Relaxed structures from a DFT study of 4H-SiC (P63mc) with Bi on 1.56% of the Si sites (7.6×10²⁰ cm⁻³); periodic array of neutral dopants, site beside 4 C (quasi-cubic), at the undoped r2SCAN lattice

They can include metastable forms, forms that only their symmetry keeps from distorting, and reference structures, such as a clean host or a free molecule. Many lattices were held, and may come from another functional.

A doped cell (1 Bi, 64 C and 63 Si atoms), relaxed in r2SCAN on the undoped crystal's lattice:
128
Lattice="0 0 10.0772 12.3113 0 0 -6.1556 10.6619 0" pbc="T T T"
Si -1.539 2.672 0.003
Si -3.077 5.331 0
Si -0.001 5.331 0
Si -4.611 7.993 0.003
Si -1.539 7.996 0
Si 1.533 7.993 0.003
C 0.218 0.126 1.807
C 9.015 0.126 1.807
C 4.617 7.745 1.807
C 3.11 0.005 1.883
C 6.124 0.005 1.883
C 1.559 2.69 1.883
C 4.617 2.665 1.881
C 7.674 2.69 1.883
C 10.772 2.663 1.894
C -3.077 5.331 1.888
C -0.001 5.331 1.888
C 3.067 5.301 1.883
C 6.167 5.301 1.883
C -1.539 7.996 1.888
C 1.541 7.998 1.894
C 7.692 7.998 1.894
Si 0.041 1.836 2.521
Si 3.086 1.782 2.516
Si 6.148 1.782 2.516
Si 9.193 1.836 2.521
Si -1.539 4.449 2.522
Si 1.537 4.443 2.516
Si 4.617 4.433 2.516
Si 7.696 4.443 2.516
Si 3.047 7.043 2.521
Si 6.186 7.043 2.521
Si -3.072 7.105 2.522
Si -0.005 7.105 2.522
Si -4.545 9.779 2.521
Si -1.539 9.772 2.516
Si 1.467 9.779 2.521
Bi 4.617 9.773 2.513
C 0.002 1.775 4.415
C 3.079 1.777 4.409
C 6.155 1.777 4.409
C 9.232 1.775 4.415
C -1.539 4.443 4.415
C 1.537 4.444 4.41
C 4.617 4.441 4.409
C 7.697 4.444 4.41
C -3.078 7.108 4.415
C 0 7.108 4.415
C 3.08 7.108 4.415
C 6.153 7.108 4.415
C -4.618 9.776 4.415
C -1.539 9.771 4.41
C 1.54 9.776 4.415
C 4.617 9.773 4.667
Si 3.085 0.003 5.038
Si 6.149 0.003 5.038
Si -1.539 2.669 5.041
Si 1.545 2.67 5.038
Si 4.617 2.665 5.035
Si 7.689 2.67 5.038
Si -3.077 5.331 5.04
Si 0 5.331 5.04
Si 3.077 5.324 5.038
Si 6.157 5.324 5.038
Si -4.614 7.995 5.041
Si -1.539 7.996 5.04
Si 1.536 7.995 5.041
Si 0.038 0.022 5.103
Si 9.196 0.022 5.103
Si 4.617 7.953 5.103
C 3.082 -0.001 6.921
C 6.151 -0.001 6.921
C -1.539 2.665 6.929
C 1.54 2.67 6.921
C 4.617 2.665 6.921
C 7.693 2.67 6.921
C -3.078 5.331 6.927
C 0 5.331 6.927
C 3.075 5.327 6.921
C 6.159 5.327 6.921
C -4.617 7.997 6.929
C -1.539 7.996 6.927
C 1.539 7.997 6.929
C 0.017 0.01 6.969
C 9.217 0.01 6.969
C 4.617 7.977 6.969
Si 1.562 0.902 7.558
Si 4.617 0.89 7.552
Si 7.671 0.902 7.558
Si 10.772 0.897 7.571
Si 0.002 3.556 7.558
Si 3.079 3.553 7.552
Si 6.154 3.553 7.552
Si 9.232 3.556 7.558
Si -1.539 6.219 7.558
Si 1.538 6.217 7.558
Si 4.617 6.192 7.558
Si 7.695 6.217 7.558
Si -3.076 8.885 7.558
Si -0.002 8.885 7.558
Si 3.071 8.881 7.571
Si 6.163 8.881 7.571
C 1.568 0.906 9.433
C 4.617 0.891 9.443
C 7.665 0.906 9.433
C 3.08 3.553 9.443
C 6.153 3.553 9.443
C 4.617 6.185 9.433
C 10.772 0.89 9.466
C 0.001 3.553 9.453
C 9.232 3.553 9.453
C -1.539 6.219 9.452
C 1.54 6.219 9.453
C 7.694 6.219 9.453
C -3.078 8.886 9.453
C 0 8.886 9.453
C 3.076 8.884 9.466
C 6.157 8.884 9.466
Si 0.04 0.023 10.022
Si 9.193 0.023 10.022
Si 4.617 7.95 10.022
Si 3.091 0.002 10.072
Si 6.143 0.002 10.072
Si 1.547 2.676 10.072
Si 4.617 2.665 10.071
Si 7.686 2.676 10.072
Si 3.073 5.319 10.072
Si 6.16 5.319 10.072

A doped cell (1 Bi, 64 C and 63 Si atoms), relaxed in r2SCAN on the undoped crystal's lattice:
128
Lattice="0 0 10.0772 12.3113 0 0 -6.1556 10.6619 0" pbc="T T T"
Bi 0 0 0.026
Si 4.623 2.669 -0.001
Si 7.688 2.669 -0.001
Si -3.077 5.332 0.001
Si 3.077 5.332 0.001
Si 6.156 5.323 -0.001
Si 0 10.661 0.001
C 3.073 -0.001 1.889
C 6.156 -0.001 1.887
C 9.238 -0.001 1.889
C -1.536 2.662 1.889
C 1.536 2.662 1.889
C 4.617 2.666 1.887
C 7.694 2.666 1.887
C -3.077 5.331 1.887
C 0 5.331 1.883
C 3.077 5.331 1.887
C 6.156 5.331 1.887
C -4.618 8.001 1.889
C -1.539 7.996 1.883
C 1.539 7.996 1.883
C 4.618 8.001 1.889
C 0 0 2.225
Si 3.08 1.778 2.524
Si 6.156 1.777 2.52
Si 9.231 1.778 2.524
Si -1.539 4.448 2.518
Si 1.539 4.448 2.518
Si 4.616 4.443 2.52
Si 7.695 4.443 2.52
Si -3.074 7.105 2.518
Si 0 7.108 2.516
Si 3.074 7.105 2.518
Si 6.156 7.106 2.524
Si -1.534 9.771 2.518
Si 1.534 9.771 2.518
Si 0 1.812 2.598
Si -4.586 9.756 2.598
Si 4.586 9.756 2.598
C 3.076 1.776 4.416
C 6.156 1.777 4.413
C 9.235 1.776 4.416
C -1.54 4.45 4.406
C 1.54 4.45 4.406
C 4.617 4.443 4.413
C 7.695 4.443 4.413
C -3.072 7.104 4.406
C 0 7.108 4.409
C 3.072 7.104 4.406
C 6.156 7.11 4.416
C -1.532 9.77 4.406
C 1.532 9.77 4.406
C 0 1.804 4.468
C -4.593 9.76 4.468
C 4.593 9.76 4.468
Si 6.156 -0.001 5.035
Si -1.543 2.685 5.046
Si 1.543 2.685 5.046
Si 4.617 2.666 5.039
Si 7.694 2.666 5.039
Si -3.077 5.331 5.035
Si 0 5.333 5.035
Si 3.077 5.331 5.035
Si 6.156 5.331 5.039
Si -4.602 7.983 5.046
Si -1.537 7.996 5.035
Si 1.537 7.996 5.035
Si 4.602 7.983 5.046
Si -3.059 10.656 5.046
Si 3.059 10.656 5.046
Si 0 0 5.052
C 6.156 -0.001 6.922
C -1.547 2.688 6.914
C 1.546 2.688 6.914
C 4.618 2.666 6.929
C 7.694 2.666 6.929
C -3.077 5.331 6.922
C 0 5.334 6.923
C 3.077 5.331 6.922
C 6.156 5.33 6.929
C -4.601 7.979 6.914
C -1.536 7.995 6.923
C 1.536 7.995 6.923
C 4.601 7.979 6.914
C -3.055 10.657 6.914
C 3.055 10.657 6.914
C 0 0 6.969
Si 1.588 0.917 7.51
Si 10.723 0.917 7.51
Si 0 3.556 7.544
Si 6.156 8.828 7.51
Si -3.076 8.884 7.544
Si 3.076 8.884 7.544
Si 4.623 0.89 7.559
Si 7.688 0.89 7.559
Si 3.082 3.559 7.559
Si 6.156 3.554 7.556
Si 9.229 3.559 7.559
Si -1.539 6.22 7.553
Si 1.539 6.22 7.553
Si 4.615 6.213 7.559
Si 7.697 6.213 7.559
Si 0 8.885 7.553
C 1.776 1.025 9.351
C 10.536 1.025 9.351
C 0 3.551 9.446
C -1.539 6.219 9.449
C 1.539 6.219 9.449
C 6.156 8.611 9.351
C -3.081 8.887 9.446
C 0 8.885 9.449
C 3.081 8.887 9.446
C 4.652 0.892 9.453
C 7.659 0.892 9.453
C 3.098 3.583 9.453
C 6.156 3.554 9.451
C 9.213 3.583 9.453
C 4.602 6.187 9.453
C 7.709 6.187 9.453
Si 3.143 0.005 10.071
Si 9.168 0.005 10.071
Si 1.576 2.72 10.071
Si 10.736 2.72 10.071
Si 0 5.334 10.071
Si 4.588 7.937 10.071
Si 7.723 7.937 10.071
Si -1.536 7.995 10.071
Si 1.536 7.995 10.071
